Relaxed surfaces of Pd12Cu6Sb (R-3)

Miller indices refer to the conventional cell with roughly a = 11.9 Å, c = 6.8 Å. A slab's termination, or an adsorbate's site, needn't be the most stable one. Unless it was free, the lattice is the bulk crystal's, which may come from another functional.

A (0001) slab (30 Cu, 60 Pd and 5 Sb atoms), relaxed in r2SCAN:
95
Lattice="11.8202 0 0 5.9101 10.2366 0 0 0 23.2663" pbc="T T F"
Pd 12.739 5.514 7.127
Pd 10.226 6.684 7.127
Pd 12.496 8.275 7.127
Pd 1.593 0.08 7.168
Pd 6.246 0.719 7.169
Pd 10.955 1.339 7.168
Pd 3.646 1.734 7.229
Pd 8.496 2.291 7.229
Sb 5.91 3.412 7.198
Pd 3.41 4.468 7.169
Pd 8.075 5.05 7.169
Pd 5.588 6.212 7.229
Pd 5.183 8.817 7.168
Cu 13.08 2.87 7.276
Cu 10.58 3.943 7.317
Cu 14.936 7.191 7.317
Cu 7.766 7.711 7.276
Cu 9.945 9.34 7.317
Cu 14.615 9.892 7.276
Cu 3.096 0.34 9.424
Cu 7.763 0.893 9.399
Pd 12.512 1.45 9.378
Pd 5.205 1.965 9.425
Cu 9.978 2.511 9.424
Cu 2.802 3.068 9.399
Pd 7.516 3.525 9.425
Pd 12.158 4.105 9.407
Pd 5.009 4.746 9.425
Pd 9.591 5.168 9.439
Pd 14.369 5.722 9.439
Cu 7.166 6.276 9.399
Sb 11.82 6.824 9.352
Cu 4.657 7.386 9.424
Pd 9.297 7.892 9.407
Pd 14.006 8.476 9.407
Pd 6.82 8.912 9.378
Pd 11.5 9.583 9.439
Pd 16.128 10.111 9.378
Sb 0 0 11.633
Cu 4.647 0.536 11.645
Pd 9.278 1.089 11.605
Pd 2.214 1.657 11.605
Pd 6.807 2.086 11.602
Pd 4.313 3.299 11.602
Cu 9.033 3.757 11.645
Cu 13.68 4.293 11.621
Pd 6.61 4.852 11.602
Cu 4.05 5.944 11.645
Cu 8.698 6.48 11.621
Pd 6.238 7.491 11.605
Cu 13.083 9.701 11.621
Pd 11.492 2.746 11.661
Pd 11.12 5.384 11.664
Pd 13.417 6.938 11.664
Pd 10.923 8.151 11.664
Pd 15.516 8.58 11.661
Pd 8.452 9.147 11.661
Pd 6.23 0.654 13.827
Cu 13.074 2.851 13.843
Pd 3.361 4.514 13.827
Pd 8.139 5.069 13.827
Pd 12.721 5.49 13.842
Pd 10.214 6.711 13.842
Cu 7.752 7.726 13.843
Pd 12.525 8.272 13.842
Cu 14.635 9.897 13.843
Pd 1.602 0.126 13.888
Pd 10.91 1.324 13.888
Pd 3.724 1.76 13.86
Pd 8.434 2.345 13.86
Sb 5.91 3.412 13.914
Cu 10.564 3.96 13.868
Pd 5.573 6.131 13.86
Cu 14.928 7.169 13.868
Pd 5.218 8.786 13.888
Cu 9.968 9.344 13.868
Cu 7.785 0.897 15.949
Cu 2.794 3.046 15.949
Cu 7.151 6.294 15.949
Cu 3.115 0.344 15.99
Cu 9.964 2.526 15.99
Pd 12.142 4.025 16.037
Cu 4.651 7.366 15.99
Pd 9.235 7.945 16.037
Pd 14.084 8.503 16.037
Pd 12.547 1.419 16.098
Pd 5.234 1.961 16.139
Pd 7.504 3.552 16.139
Pd 4.992 4.723 16.139
Pd 9.655 5.187 16.097
Pd 14.321 5.768 16.097
Sb 11.82 6.824 16.068
Pd 6.775 8.897 16.098
Pd 11.485 9.518 16.097
Pd 16.138 10.157 16.098

A (32-51) slab (30 Cu, 60 Pd and 5 Sb atoms), relaxed in r2SCAN:
95
Lattice="7.1796 0 0 -1.6067 16.9629 0 0 0 23.2545" pbc="T T F"
Pd 3.058 7.761 7.134
Pd 1.358 12.281 7.095
Pd 6.625 1.489 7.215
Pd 4.581 3.237 7.166
Pd 0.016 4.11 7.215
Pd 2.512 5.045 7.223
Sb 5.131 5.989 7.2
Pd 0.511 6.944 7.243
Pd 5.682 8.789 7.189
Pd 3.501 10.481 7.163
Pd 4.036 13.165 7.171
Pd 4.517 15.842 7.244
Pd -0.021 16.651 7.169
Cu 4.105 0.61 7.292
Cu 2.041 2.372 7.303
Cu 0.968 9.583 7.283
Cu 6.071 11.396 7.332
Cu -0.626 14.08 7.325
Cu 1.998 14.933 7.267
Sb 3.017 11.939 9.35
Cu 5.637 0.362 9.417
Pd 0.961 1.23 9.371
Pd 3.609 2.125 9.39
Cu 6.132 3.003 9.4
Cu 1.532 3.889 9.399
Pd 4.062 4.8 9.449
Pd -0.482 5.625 9.421
Cu 2.022 6.552 9.407
Pd 4.559 7.463 9.424
Cu -0.049 8.346 9.415
Pd 2.466 9.176 9.386
Pd 0.439 11.002 9.427
Pd 0.957 13.738 9.354
Cu -1.089 15.549 9.391
Pd 1.495 16.403 9.38
Pd 5.093 10.112 9.478
Pd 5.606 12.886 9.476
Pd 3.597 14.683 9.461
Sb 2.551 0.922 11.627
Pd 5.162 1.874 11.643
Pd 0.486 2.737 11.556
Cu 5.619 4.51 11.583
Pd 1.032 5.396 11.593
Cu 3.553 6.312 11.607
Pd 6.071 7.202 11.572
Pd 1.497 8.06 11.587
Cu 4.039 8.964 11.638
Cu -0.544 9.842 11.617
Cu -0.058 12.495 11.647
Pd 0.377 15.144 11.591
Pd 5.512 16.932 11.611
Pd 3.118 3.662 11.664
Pd 1.997 10.746 11.667
Pd 4.603 11.604 11.682
Pd 2.462 13.41 11.662
Cu 5.055 14.296 11.672
Pd 3.008 16.07 11.698
Cu 6.644 1.482 13.837
Pd -0.103 4.123 13.794
Pd 5.068 5.92 13.779
Pd 3.056 7.804 13.828
Pd 5.581 8.694 13.777
Cu 3.544 10.46 13.84
Pd -1.065 11.343 13.83
Cu 1.472 12.254 13.848
Pd 3.976 13.181 13.834
Pd -0.567 14.006 13.806
Pd 4.14 0.613 13.883
Pd 2 2.403 13.874
Cu 4.583 3.258 13.864
Pd 2.538 5.069 13.9
Sb 0.477 6.867 13.905
Pd 1.029 9.63 13.869
Cu 1.962 14.917 13.856
Cu 4.542 15.803 13.855
Pd -0.115 16.681 13.865
Cu 4.12 4.726 15.93
Cu 4.603 7.41 15.923
Pd 5.656 0.354 16.039
Cu 0.996 1.233 15.963
Pd 6.157 2.964 16.011
Cu 1.496 3.873 15.987
Cu 2.527 9.223 15.972
Pd 2.983 11.862 16.012
Pd 0.983 13.761 16.032
Pd 3.478 14.696 16.039
Cu 1.454 16.434 15.952
Pd 3.516 2.155 16.085
Pd 6.638 5.641 16.084
Pd -0.007 8.325 16.091
Pd 4.992 10.018 16.065
Pd 0.437 11.045 16.12
Sb 5.543 12.817 16.054
Pd -1.087 15.57 16.088
Pd 2.136 6.525 16.16

A (21-31) slab (24 Cu, 48 Pd and 4 Sb atoms), relaxed in r2SCAN with the first 28 atoms held:
76
Lattice="7.1796 0 0 0.4719 11.2224 0 0 0 27.4329" pbc="T T F"
Pd 4.527 6.421 11.406
Cu 7.145 7.289 11.534
Pd 2.467 8.157 11.674
Pd 5.108 9.012 11.931
Pd 0.424 9.893 12.048
Sb 3.022 10.813 12.239
Pd 5.149 0.511 12.431
Pd 0.465 1.392 12.548
Pd 3.106 2.247 12.805
Cu 5.608 3.115 12.945
Pd 1.046 3.983 13.073
Cu 3.557 4.858 13.315
Pd 6.072 5.755 13.451
Pd 1.522 6.597 13.594
Cu 4.04 7.479 13.839
Cu 6.634 8.332 13.99
Pd 1.973 9.214 14.234
Pd 4.602 10.056 14.377
Cu 7.117 10.953 14.513
Pd 1.976 0.605 14.755
Cu 4.594 1.473 14.883
Pd 7.096 2.341 15.023
Pd 2.557 3.197 15.281
Pd 5.053 4.077 15.397
Sb 0.472 4.997 15.589
Pd 3.071 5.918 15.781
Pd 5.566 6.798 15.897
Pd 1.028 7.654 16.155
Cu 1.539 8.192 7.467
Cu 4.066 8.99 7.489
Pd 6.6 9.717 7.594
Pd 2.067 10.653 7.654
Cu 4.114 0.204 7.942
Pd 6.619 1.057 8.052
Cu 2.039 1.929 8.299
Pd 4.588 2.772 8.33
Pd 7.201 3.608 8.541
Pd 2.52 4.499 8.73
Sb 5.139 5.407 8.898
Pd 0.539 6.344 9.024
Pd 3.097 7.152 9.122
Pd 5.667 8.045 9.409
Cu 0.956 8.975 9.659
Pd 3.552 9.81 9.78
Cu 6.095 10.695 9.976
Pd 0.947 0.376 10.119
Pd 3.604 1.226 10.275
Cu 6.123 2.098 10.486
Cu 1.519 2.957 10.646
Pd 4.053 3.825 10.888
Pd 6.689 4.674 11.007
Cu 2.011 5.567 11.15
Cu 3.525 8.517 16.305
Pd 6.136 9.373 16.424
Cu 1.479 10.246 16.66
Pd 3.995 11.146 16.814
Pd 6.153 0.755 16.932
Cu 1.507 1.635 17.183
Cu 4.076 2.482 17.323
Pd 6.597 3.369 17.539
Pd 2.048 4.245 17.69
Cu 4.571 5.108 17.821
Pd 7.077 6.032 18.137
Cu 2.466 6.874 18.261
Pd 4.99 7.749 18.394
Pd 0.433 8.642 18.652
Pd 2.955 9.46 18.734
Sb 5.544 10.371 18.929
Pd 0.508 0.07 19.083
Pd 3.005 0.945 19.283
Pd 5.615 1.788 19.48
Cu 0.983 2.65 19.514
Pd 3.573 3.482 19.721
Cu 6.075 4.344 19.843
Pd 1.442 5.139 20.12
Pd 4.052 6.027 20.148

A (11-20) slab (24 Cu, 48 Pd and 4 Sb atoms), relaxed in r2SCAN:
76
Lattice="7.1796 0 0 3.0224 12.72 0 0 0 26.1002" pbc="T T F"
Sb 7.191 0.198 7.258
Pd 2.61 0.857 7.621
Pd 7.687 7.262 7.673
Pd 5.104 1.808 7.854
Pd 2.973 8.152 8.011
Pd 7.714 2.655 8.131
Pd 5.569 8.923 8.155
Cu 3.04 3.357 8.507
Cu 8.095 9.707 8.489
Pd 3.552 10.641 8.551
Pd 5.65 4.242 8.714
Cu 6.053 11.358 9.017
Cu 8.142 5.083 9.073
Pd 3.471 5.855 9.226
Pd 8.526 12.212 9.188
Pd 6.029 6.671 9.645
Pd 1.006 0.315 9.729
Cu 3.58 1.189 9.968
Cu 8.644 7.527 10.016
Cu 6.131 2.004 10.266
Cu 4.069 8.351 10.302
Pd 1.492 2.863 10.581
Pd 6.597 9.205 10.569
Pd 4.137 3.698 10.826
Pd 9.279 10.081 10.765
Cu 4.573 10.847 11.144
Cu 6.645 4.486 11.156
Pd 7.091 11.746 11.407
Pd 2.018 5.387 11.45
Cu 4.545 6.185 11.751
Cu 9.657 12.547 11.75
Pd 7.052 6.913 12.128
Pd 1.987 0.603 12.176
Pd 4.604 1.518 12.384
Pd 2.498 7.901 12.383
Pd 7.11 2.256 12.767
Pd 5.028 8.614 12.757
Sb 7.647 9.542 13.023
Sb 2.555 3.178 13.077
Pd 5.174 4.106 13.343
Pd 3.092 10.464 13.333
Pd 7.704 4.819 13.717
Pd 5.598 11.202 13.717
Pd 8.215 12.117 13.925
Pd 3.15 5.807 13.973
Cu 5.657 6.535 14.349
Cu 0.545 0.173 14.35
Pd 8.184 7.333 14.65
Pd 3.111 0.974 14.693
Cu 3.558 8.234 14.944
Cu 5.629 1.873 14.957
Pd 0.923 2.639 15.336
Pd 6.065 9.022 15.274
Pd 3.605 3.515 15.531
Pd 8.71 9.857 15.519
Cu 6.134 4.369 15.798
Cu 4.071 10.716 15.834
Cu 1.558 5.193 16.084
Cu 6.622 11.531 16.132
Pd 9.196 12.405 16.371
Pd 4.173 6.049 16.455
Pd 1.676 0.508 16.912
Pd 6.731 6.865 16.874
Cu 2.06 7.637 17.027
Cu 4.149 1.362 17.083
Pd 4.552 8.478 17.386
Pd 6.65 2.079 17.549
Cu 2.107 3.013 17.611
Cu 7.162 9.363 17.593
Pd 4.633 3.797 17.945
Pd 2.488 10.065 17.969
Pd 7.229 4.568 18.089
Pd 5.098 10.912 18.246
Pd 2.515 5.458 18.427
Pd 7.593 11.863 18.479
Sb 3.011 12.522 18.842
